Relaxed structures from a DFT study of SiMe2(NMe2)2 adsorbed on fluorinated β-Ga2O3(010), with 2.9 terminal F and 8.7 bridging F per nm²

They can include metastable forms and reference structures, such as a clean host or a free molecule. Learned potentials proposed many of the starting structures, and made any amorphous part.

A slab (C6F32Ga48H18N2O56Si), relaxed in r2SCAN+rVV10 with the first 48 atoms held:
163
Lattice="11.595 0 0 -2.9132 11.8541 0 0 0 31" pbc="T T F"
F 0.421 1.846 5.002
F 6.207 1.847 5.006
F 2.45 10.017 5.001
F 8.243 10.016 5
F 1.438 5.93 5.186
F 7.235 5.929 5.186
F 4.337 5.929 5.371
F 10.134 5.93 5.371
Ga 0.072 5.023 6.224
Ga 5.868 5.022 6.224
Ga 2.802 6.839 6.224
Ga 8.6 6.838 6.224
F 1.545 0.019 6.572
F 7.342 0.02 6.572
Ga 1.179 1.976 6.566
Ga 6.975 1.976 6.567
O 1.456 3.825 6.609
F 4.438 3.794 6.647
O 7.253 3.825 6.608
F 10.237 3.793 6.646
O 1.418 8.035 6.608
O 7.216 8.034 6.609
F -1.565 8.067 6.646
F 4.232 8.066 6.645
Ga 1.692 9.885 6.566
Ga 7.489 9.884 6.566
F 1.327 11.842 6.574
F 7.125 11.844 6.573
O 0.003 5.939 7.832
O 2.871 5.923 7.832
O 5.801 5.938 7.832
O 8.669 5.922 7.832
O 2.711 2.022 7.922
O 8.508 2.022 7.923
Ga 2.882 4.02 7.894
Ga 8.68 4.019 7.893
Ga -0.009 7.841 7.893
Ga 5.79 7.84 7.894
O 0.161 9.838 7.921
O 5.959 9.839 7.92
Ga 4.268 1.071 8.055
Ga 10.066 1.071 8.054
O 0.104 1.823 8.086
O 5.9 1.823 8.087
O 2.77 10.037 8.085
O 8.567 10.038 8.085
Ga -1.396 10.79 8.053
Ga 4.402 10.79 8.053
Ga -0.034 4.844 9.314
Ga 5.758 4.848 9.328
Ga 2.905 7.019 9.312
Ga 8.718 7.012 9.318
O 4.151 3.974 9.383
O 9.954 3.967 9.373
O -1.281 7.907 9.378
O 4.518 7.887 9.375
O 7.331 3.842 9.47
O 1.541 3.851 9.472
O 1.339 8.031 9.473
O 7.138 8.001 9.463
O 4.267 0.085 9.623
O 10.067 0.054 9.584
Ga 1.351 1.864 9.558
Ga 7.128 1.851 9.561
Ga 1.527 10.028 9.569
Ga 7.331 9.998 9.556
O -1.391 11.806 9.577
O 4.417 11.796 9.582
O 0.046 5.889 10.84
Ga 2.986 4.085 10.916
Ga 8.768 4.071 10.882
O 5.86 5.84 10.887
O 2.799 6.005 10.852
O 8.613 5.985 10.854
Ga -0.102 7.809 10.896
Ga 5.709 7.755 10.88
O 2.795 2.082 11
O 8.594 2.078 10.978
O 0.088 9.802 10.999
O 5.894 9.757 10.976
Ga 10.172 1.079 11.12
O 5.972 1.943 11.087
O 0.172 1.973 11.066
O 2.684 9.944 11.096
O 8.517 9.881 11.066
Ga -1.489 10.787 11.114
Ga 4.322 10.758 11.109
Ga 4.363 1.066 11.223
Ga 0.035 4.859 12.35
O 4.476 7.75 12.35
O 4.152 4.131 12.42
O 9.996 4.117 12.37
Ga 5.806 4.809 12.427
Ga 2.824 7.048 12.356
Ga 8.63 6.979 12.39
O -1.338 7.746 12.39
Ga 1.469 1.932 12.544
Ga 7.269 1.869 12.539
O 1.588 3.933 12.511
O 7.401 3.904 12.536
O 7.084 7.942 12.511
O 1.256 7.967 12.516
Ga 7.244 9.924 12.538
O 1.448 0.025 12.597
Ga 1.438 10.024 12.609
O 4.403 11.82 12.603
O 7.223 11.821 12.596
O 4.332 0.071 12.798
F -0.143 2.133 13.745
F 3.018 9.619 13.74
F 5.795 2.072 13.775
O 8.681 2.088 13.834
F 8.793 9.717 13.827
O 2.826 2.157 13.881
Ga 8.897 3.944 13.864
F 0.092 5.91 13.852
F 8.629 5.93 13.894
F 2.848 6.004 13.863
F 5.977 5.963 13.86
Ga -0.216 7.908 13.87
Ga 5.552 7.868 13.863
O 5.857 9.703 13.875
O 0 9.76 13.856
Ga 3.021 4.024 13.998
Ga 10.057 0.884 14.196
Ga 4.467 10.878 14.194
Ga -1.388 10.963 14.191
Ga 4.261 1.102 14.466
F 11.567 0.027 15.078
F 4.585 4.046 15.054
F 3.07 11.638 15.114
F 2.726 0.015 15.304
F 5.847 11.829 15.264
F 4.806 7.685 15.45
H 0.248 3.819 15.477
F 9.476 4.079 15.519
F -0.651 7.688 15.553
H 1.154 2.336 15.864
H 6.343 3.099 15.932
N 2.288 4.129 15.92
H 1.188 5.938 15.9
C 1.018 3.386 16.114
H 6.72 1.393 16.22
H 2.929 6.15 16.214
N 4.644 1.873 16.392
C 2.059 5.527 16.406
C 6.106 2.229 16.531
Si 3.725 3.458 16.904
H 5.36 5.378 16.897
H 2.081 11.745 17.049
H 0.674 3.479 17.145
H 3.369 0.487 17.406
C 4.417 0.756 17.366
H 1.845 5.512 17.478
H 6.315 2.443 17.58
C 4.816 4.786 17.631
H 4.191 5.46 18.22
H 2.116 2.039 18.335
H 5.529 4.347 18.331
H 4.755 1.055 18.358
C 2.795 2.883 18.447
H 2.208 3.727 18.819
H 3.505 2.635 19.239

A slab (C6F32Ga48H18N2O56Si), relaxed in r2SCAN+rVV10 with the first 48 atoms held:
163
Lattice="11.595 0 0 -2.9132 11.8541 0 0 0 31" pbc="T T F"
F 0.421 1.846 5.002
F 6.207 1.847 5.006
F 2.45 10.017 5.001
F 8.243 10.016 5
F 1.438 5.93 5.186
F 7.235 5.929 5.186
F 4.337 5.929 5.371
F 10.134 5.93 5.371
Ga 0.072 5.023 6.224
Ga 5.868 5.022 6.224
Ga 2.802 6.839 6.224
Ga 8.6 6.838 6.224
F 1.545 0.019 6.572
F 7.342 0.02 6.572
Ga 1.179 1.976 6.566
Ga 6.975 1.976 6.567
O 1.456 3.825 6.609
F 4.438 3.794 6.647
O 7.253 3.825 6.608
F 10.237 3.793 6.646
O 1.418 8.035 6.608
O 7.216 8.034 6.609
F -1.565 8.067 6.646
F 4.232 8.066 6.645
Ga 1.692 9.885 6.566
Ga 7.489 9.884 6.566
F 1.327 11.842 6.574
F 7.125 11.844 6.573
O 0.003 5.939 7.832
O 2.871 5.923 7.832
O 5.801 5.938 7.832
O 8.669 5.922 7.832
O 2.711 2.022 7.922
O 8.508 2.022 7.923
Ga 2.882 4.02 7.894
Ga 8.68 4.019 7.893
Ga -0.009 7.841 7.893
Ga 5.79 7.84 7.894
O 0.161 9.838 7.921
O 5.959 9.839 7.92
Ga 4.268 1.071 8.055
Ga 10.066 1.071 8.054
O 0.104 1.823 8.086
O 5.9 1.823 8.087
O 2.77 10.037 8.085
O 8.567 10.038 8.085
Ga -1.396 10.79 8.053
Ga 4.402 10.79 8.053
Ga 5.755 4.842 9.309
Ga 2.92 7.011 9.317
Ga 8.705 7.021 9.309
O 4.152 3.961 9.373
O 9.949 3.979 9.367
Ga -0.045 4.875 9.373
O -1.27 7.873 9.386
O 4.518 7.902 9.374
O 1.528 3.849 9.479
O 7.331 3.844 9.471
O 1.343 8 9.461
O 7.136 8.029 9.47
Ga 1.529 10.002 9.548
O 4.269 0.064 9.587
O 10.068 0.083 9.62
Ga 1.322 1.859 9.566
Ga 7.141 1.862 9.565
Ga 7.327 10.026 9.565
O -1.383 11.803 9.579
O 4.415 11.813 9.57
O 5.846 5.875 10.84
O 8.586 6.002 10.844
Ga 2.961 4.075 10.883
Ga 8.769 4.08 10.88
O 2.823 5.984 10.856
Ga -0.072 7.737 10.891
Ga 5.696 7.796 10.888
O 2.784 2.086 10.986
O 8.586 2.065 11.008
O 0.069 5.825 10.962
O 0.094 9.77 10.963
O 5.892 9.797 10.991
O 2.731 9.911 11.045
Ga 4.37 1.1 11.116
O 0.176 1.935 11.104
O 5.972 1.98 11.088
O 8.491 9.94 11.088
Ga -1.474 10.77 11.108
Ga 4.324 10.801 11.104
Ga 10.161 1.064 11.216
O 9.951 4.105 12.317
Ga 5.848 4.819 12.335
O 4.212 4.077 12.353
Ga 2.827 6.996 12.382
Ga 8.63 7.018 12.358
O -1.33 7.759 12.359
O 4.461 7.756 12.372
O 7.402 3.91 12.541
O 1.304 7.997 12.452
O 7.072 7.953 12.513
Ga 1.452 9.952 12.499
O 7.254 0.032 12.599
Ga 1.469 1.883 12.558
Ga 7.282 1.945 12.57
O 1.597 3.904 12.595
Ga -0.01 4.812 12.585
Ga 7.242 9.99 12.587
O -1.39 11.832 12.605
O 1.442 11.845 12.593
O 10.121 0.037 12.779
F 0.003 1.973 13.84
F 5.865 5.914 13.805
F 0.365 6.149 13.845
Ga -0.241 7.944 13.849
F 2.998 9.658 13.793
O 5.798 9.731 13.831
F 8.822 9.654 13.751
O 2.896 2.088 13.85
F 5.712 2.123 13.869
O 8.664 2.151 13.938
Ga 3.134 3.944 13.867
F 2.914 5.938 13.882
F 8.636 5.952 13.868
Ga 5.587 7.882 13.853
O 0.084 9.756 13.858
Ga 9.014 3.987 13.985
Ga 4.385 10.902 14.15
Ga 4.264 0.883 14.203
Ga -1.323 10.907 14.2
Ga 10.055 0.984 14.451
F -0.811 4.232 14.569
F 2.82 11.775 15.052
F -2.705 11.658 15.164
F 0.047 11.844 15.288
F 5.594 11.787 15.267
F -1.026 7.814 15.429
F 3.808 4.075 15.491
H 6.434 3.886 15.578
F 5.232 7.673 15.561
H 6.941 5.576 15.739
N 8.514 4.193 16.026
H 9.22 6.201 15.981
H 6.767 1.606 16.051
H -0.027 3.264 16.095
C 7.066 4.574 16.135
H 0.725 1.691 16.384
N 10.206 1.658 16.457
C 9.297 5.329 16.619
C -0.079 2.357 16.686
H 10.348 5.071 16.703
C 7.197 1.724 17.039
Si 8.772 2.68 17.009
H 6.743 4.586 17.18
H 8.18 11.721 17.155
H 6.418 11.728 17.276
C 10.225 0.474 17.391
H 7.324 0.731 17.467
H 8.892 5.574 17.602
H 6.484 2.266 17.665
H 0.031 2.583 17.748
H 10.316 0.825 18.421
C 9.132 3.224 18.758
H 10.075 3.747 18.908
H 8.33 3.896 19.076
H 9.099 2.365 19.43

A slab (C6F32Ga48H18N2O56Si), relaxed in r2SCAN+rVV10 with the first 48 atoms held:
163
Lattice="11.595 0 0 -2.9132 11.8541 0 0 0 31" pbc="T T F"
F 0.421 1.846 5.002
F 6.207 1.847 5.006
F 2.45 10.017 5.001
F 8.243 10.016 5
F 1.438 5.93 5.186
F 7.235 5.929 5.186
F 4.337 5.929 5.371
F 10.134 5.93 5.371
Ga 0.072 5.023 6.224
Ga 5.868 5.022 6.224
Ga 2.802 6.839 6.224
Ga 8.6 6.838 6.224
F 1.545 0.019 6.572
F 7.342 0.02 6.572
Ga 1.179 1.976 6.566
Ga 6.975 1.976 6.567
O 1.456 3.825 6.609
F 4.438 3.794 6.647
O 7.253 3.825 6.608
F 10.237 3.793 6.646
O 1.418 8.035 6.608
O 7.216 8.034 6.609
F -1.565 8.067 6.646
F 4.232 8.066 6.645
Ga 1.692 9.885 6.566
Ga 7.489 9.884 6.566
F 1.327 11.842 6.574
F 7.125 11.844 6.573
O 0.003 5.939 7.832
O 2.871 5.923 7.832
O 5.801 5.938 7.832
O 8.669 5.922 7.832
O 2.711 2.022 7.922
O 8.508 2.022 7.923
Ga 2.882 4.02 7.894
Ga 8.68 4.019 7.893
Ga -0.009 7.841 7.893
Ga 5.79 7.84 7.894
O 0.161 9.838 7.921
O 5.959 9.839 7.92
Ga 4.268 1.071 8.055
Ga 10.066 1.071 8.054
O 0.104 1.823 8.086
O 5.9 1.823 8.087
O 2.77 10.037 8.085
O 8.567 10.038 8.085
Ga -1.396 10.79 8.053
Ga 4.402 10.79 8.053
Ga -0.036 4.835 9.309
Ga 5.748 4.844 9.314
Ga 2.926 7.015 9.316
Ga 8.707 7.026 9.305
O 4.149 3.95 9.382
O 9.947 3.968 9.389
O -1.275 7.892 9.378
O 4.519 7.914 9.373
O 1.526 3.82 9.472
O 7.333 3.863 9.46
O 1.339 7.997 9.461
O 7.146 8.041 9.469
O 4.27 0.045 9.571
O 10.053 0.091 9.615
Ga 1.332 1.823 9.573
Ga 7.146 1.871 9.551
Ga 1.528 9.992 9.555
Ga 7.338 10.037 9.573
O -1.383 11.767 9.623
O 4.399 11.816 9.573
O 5.835 5.906 10.825
O 2.819 5.96 10.831
Ga 2.953 4.04 10.896
Ga 8.756 4.109 10.896
O 0.044 5.825 10.867
O 8.613 6.028 10.856
Ga -0.08 7.753 10.878
Ga 5.711 7.829 10.889
O 2.786 2.045 10.989
O 8.574 2.108 10.992
O 0.103 9.762 10.998
O 5.887 9.817 10.985
Ga 4.367 1.067 11.1
O 0.189 1.889 11.113
O 5.948 1.986 11.053
O 2.725 9.868 11.055
O 8.485 9.971 11.111
Ga 4.305 10.79 11.104
Ga 10.136 1.079 11.205
Ga -1.463 10.777 11.217
Ga 8.641 7.116 12.339
O 7.328 3.985 12.444
O 4.171 4.14 12.406
Ga 0.005 4.755 12.366
Ga 5.776 4.931 12.362
Ga 2.867 6.949 12.364
O 4.479 7.732 12.377
O -1.277 7.754 12.377
Ga 7.214 1.934 12.518
O 1.599 3.873 12.501
O 9.916 4.138 12.459
O 1.311 7.885 12.467
O 7.053 7.99 12.493
Ga 1.466 9.915 12.534
O 7.231 0.031 12.583
Ga 1.458 1.793 12.597
Ga 7.231 10.066 12.603
O 1.449 11.823 12.576
O 10.06 0.117 12.775
O -1.4 11.739 12.808
F -0.07 2.161 13.749
F 8.796 9.665 13.728
O 2.893 2.086 13.826
F 5.675 2.192 13.79
F 8.649 6.094 13.848
Ga -0.108 7.778 13.841
F 3.017 9.687 13.789
O 5.81 9.77 13.843
O 8.518 2.236 13.86
Ga 3.033 3.951 13.882
Ga 8.635 4.109 13.869
F 0.138 5.817 13.853
F 2.814 5.946 13.888
F 5.906 5.942 13.883
Ga 5.586 7.918 13.871
O 0.165 9.623 13.896
Ga 4.313 0.915 14.158
Ga 4.403 10.953 14.176
Ga 9.908 1.18 14.433
Ga -1.231 10.696 14.447
F 5.827 0.015 15.037
F 8.474 11.822 15.077
F 0.24 11.839 15.258
F 5.608 11.852 15.284
F -0.6 7.525 15.51
F 5.026 7.776 15.524
F 3.291 4.084 15.609
F 8.35 4.37 15.582
H 0.439 3.085 15.76
H 10.434 3.854 15.899
H 9.126 8.406 15.935
H 7.816 9.607 15.948
N 10.442 1.763 16.317
C -0.492 3.1 16.314
N -1.828 10.408 16.346
C 8.751 9.305 16.415
H 2.061 1.842 16.513
Si 0.114 0.271 16.786
H 8.57 2.639 16.778
H -0.419 9.002 17.059
H 0.129 10.683 17.132
C 9.253 1.905 17.202
H 8.737 0.96 17.316
C 1.57 1.293 17.316
H -0.281 3.407 17.341
C -0.724 10.027 17.262
H 8.561 9.068 17.461
H 2.321 0.671 17.797
H 6.92 10.903 17.938
H 1.23 2.027 18.048
H 9.571 2.265 18.184
C 7.833 11.426 18.222
H -1.072 10.091 18.297
H 8.455 10.728 18.782
H 10.471 0.383 18.895
